Relaxed point defects in ZnTiN2 (R-3m)

Each is one defect in a periodic cell, named by the atoms that it adds and removes. Nearby atoms may have rearranged, and its site needn't be the most stable one. Unless it was free, the lattice is the bulk crystal's, which may come from another functional.

One N vacancy (N49Ti25Zn25), relaxed in r2SCAN:
99
Lattice="-7.5698 -4.3704 4.9365 0 8.7408 4.9365 -7.5698 4.3704 -4.9365" pbc="T T T"
Zn -7.57 4.37 -4.879
Ti -9.231 3.411 -2.575
Ti -5.908 3.411 -2.575
Ti -7.57 6.289 -2.575
N -12.116 1.745 -1.342
N -3.023 1.745 -1.342
N -9.075 1.776 -1.343
N -6.065 1.776 -1.343
N -10.569 4.364 -1.343
N -4.57 4.364 -1.343
N -9.064 6.971 -1.343
N -6.075 6.971 -1.343
N -7.57 9.62 -1.342
Zn -7.57 2.812 -0.127
Zn -8.92 5.15 -0.127
Zn -6.22 5.15 -0.127
Zn -12.094 0.019 -0.008
Zn -9.064 0.031 -0.021
Zn -6.075 0.031 -0.021
Zn -3.045 0.019 -0.008
Zn -13.6 2.628 -0.008
Zn -10.609 2.616 -0.019
Zn -4.531 2.616 -0.019
Zn -1.539 2.628 -0.008
Zn -12.075 5.246 -0.021
Zn -3.064 5.246 -0.021
Zn -10.581 7.835 -0.021
Zn -4.559 7.835 -0.021
Zn -7.57 7.88 -0.019
Zn -9.076 10.464 -0.008
Zn -6.064 10.464 -0.008
N -10.597 0.868 1.34
N -7.57 0.868 1.349
N -4.543 0.868 1.34
N -12.116 3.5 1.34
N -3.023 3.5 1.34
N -10.603 6.122 1.349
N -4.537 6.122 1.349
N -9.089 8.743 1.34
N -6.05 8.743 1.34
N -13.652 0.859 1.397
N -1.487 0.859 1.397
N -9.082 3.497 1.352
N -6.057 3.497 1.352
N -7.57 6.117 1.352
N -7.57 11.394 1.397
Ti -7.57 -0.842 2.45
Ti -9.095 1.774 2.411
Ti -6.045 1.774 2.411
Ti -10.581 4.348 2.411
Ti -4.558 4.348 2.411
Ti -12.084 6.976 2.45
Ti -9.056 6.99 2.411
Ti -6.084 6.99 2.411
Ti -3.056 6.976 2.45
Ti -10.51 -0.867 2.464
Ti -4.629 -0.867 2.464
Ti -12.141 1.731 2.511
Ti -2.999 1.731 2.511
Ti -13.576 4.442 2.464
Ti -1.564 4.442 2.464
Ti -10.635 9.536 2.464
Ti -4.505 9.536 2.464
Ti -7.57 9.649 2.511
Ti -7.57 4.37 2.606
N -7.57 -2.629 3.604
N -9.092 -0.009 3.588
N -6.047 -0.009 3.588
N -10.597 2.622 3.586
N -7.57 2.62 3.602
N -4.542 2.622 3.586
N -12.124 5.241 3.588
N -9.086 5.246 3.602
N -6.054 5.246 3.602
N -3.016 5.241 3.588
N -13.631 7.87 3.604
N -10.601 7.879 3.588
N -7.57 7.866 3.586
N -4.539 7.879 3.588
N -1.508 7.87 3.604
Zn -7.57 0.9 4.917
Zn -10.575 6.106 4.917
Zn -4.564 6.106 4.917
Zn -9.102 3.486 4.952
Zn -6.038 3.486 4.952
Zn -7.57 6.139 4.952
N -7.57 -0.872 6.248
N -12.11 6.992 6.248
N -3.029 6.992 6.248
N -9.088 1.742 6.282
N -6.052 1.742 6.282
N -10.605 4.37 6.282
N -7.57 4.37 6.299
N -4.534 4.37 6.282
N -9.088 6.999 6.282
N -6.052 6.999 6.282
Ti -7.57 2.651 7.453
Ti -9.059 5.23 7.453
Ti -6.08 5.23 7.453
